Relaxed structures from a DFT study of rutile TiO2 with 1 Al for Ti and 1 F for O in 8 formula units; lowest arrangement found, (101) film clamped to the lattice of IrO2

They can include metastable forms, forms that only their symmetry keeps from distorting, and reference structures, such as a clean host or a free molecule. Many lattices were held, and may come from another functional. Learned potentials proposed many of the starting structures, and made any amorphous part.

A crystal, started in the rutile structure (1 Al, 1 F, 15 O and 7 Ti atoms), relaxed in PBEsol while clamped as a (101) film:
24
Lattice="4.661 4.5067 -0.2079 4.5858 -4.4382 -0.214 -4.9297 -0.0319 -5.6701" pbc="T T T"
F 2.836 -1.337 -5.941
Ti -0.341 -0.037 -5.844
Ti -4.791 0.074 -5.675
O -3.45 1.315 -5.701
O 3.506 0.904 -4.593
Ti 2.087 2.235 -4.65
Al 2.03 -2.261 -4.494
O 0.627 -0.949 -4.455
O 0.643 3.53 -4.461
O -1.136 0.885 -4.367
O 2.982 -1.35 -3.124
Ti 4.38 -0.055 -3.145
O 3.015 3.122 -3.089
O 1.227 -3.178 -3.046
Ti -0.237 -0.091 -2.962
O 1.262 1.284 -3.018
Ti 2.126 -2.326 -1.691
O 5.395 -0.909 -1.72
Ti 2.145 2.145 -1.721
O 3.621 -3.585 -1.622
O 3.654 0.919 -1.633
O 0.75 -0.943 -1.497
O 6.051 1.331 -0.292
O 3.148 -1.331 -0.17

A crystal, started in the rutile structure (1 Al, 1 F, 15 O and 7 Ti atoms), relaxed in r2SCAN+rVV10 while clamped as a (101) film:
24
Lattice="4.6495 4.5052 -0.2096 4.5821 -4.4423 -0.2135 -4.9027 -0.0296 -5.6829" pbc="T T T"
F 2.849 -1.344 -5.949
Ti -0.319 -0.033 -5.854
Ti -4.769 0.075 -5.686
O -3.429 1.318 -5.711
Ti 2.096 2.232 -4.656
O 3.51 0.899 -4.607
Al 2.04 -2.266 -4.503
O 0.645 -0.951 -4.465
O 0.652 3.528 -4.473
O -1.124 0.888 -4.38
Ti 4.388 -0.057 -3.152
O 1.238 -3.177 -3.059
O 2.986 -1.355 -3.137
O 3.018 3.121 -3.098
Ti -0.224 -0.092 -2.972
O 1.268 1.285 -3.021
Ti 2.135 -2.322 -1.696
O 5.394 -0.911 -1.724
Ti 2.148 2.146 -1.716
O 3.62 -3.591 -1.627
O 3.651 0.917 -1.64
O 0.753 -0.944 -1.499
O 6.038 1.326 -0.297
O 3.143 -1.336 -0.169

A crystal, started in the rutile structure (1 Al, 1 F, 15 O and 7 Ti atoms), relaxed in LDA while clamped as a (101) film:
24
Lattice="4.6156 4.4676 -0.2174 4.5564 -4.4116 -0.2219 -4.8819 -0.0279 -5.6158" pbc="T T T"
F 2.823 -1.331 -5.906
Ti -0.324 -0.032 -5.801
O -3.418 1.303 -5.648
O 3.48 0.891 -4.569
Ti 2.069 2.208 -4.611
Al 2.022 -2.251 -4.461
O 0.628 -0.951 -4.421
O 0.633 3.494 -4.428
O -1.125 0.88 -4.333
O 2.965 -1.341 -3.107
Ti 4.373 -0.041 -3.132
O 2.984 3.094 -3.072
O 1.223 -3.164 -3.024
O 1.251 1.266 -3.003
Ti -0.23 -0.091 -2.942
Ti 2.138 -2.288 -1.678
O 5.355 -0.915 -1.715
Ti 2.126 2.124 -1.702
O 3.597 -3.565 -1.619
O 3.624 0.91 -1.629
O 0.743 -0.944 -1.487
O 5.998 1.308 -0.307
O 3.119 -1.326 -0.181
Ti 0.126 0.094 -0.007
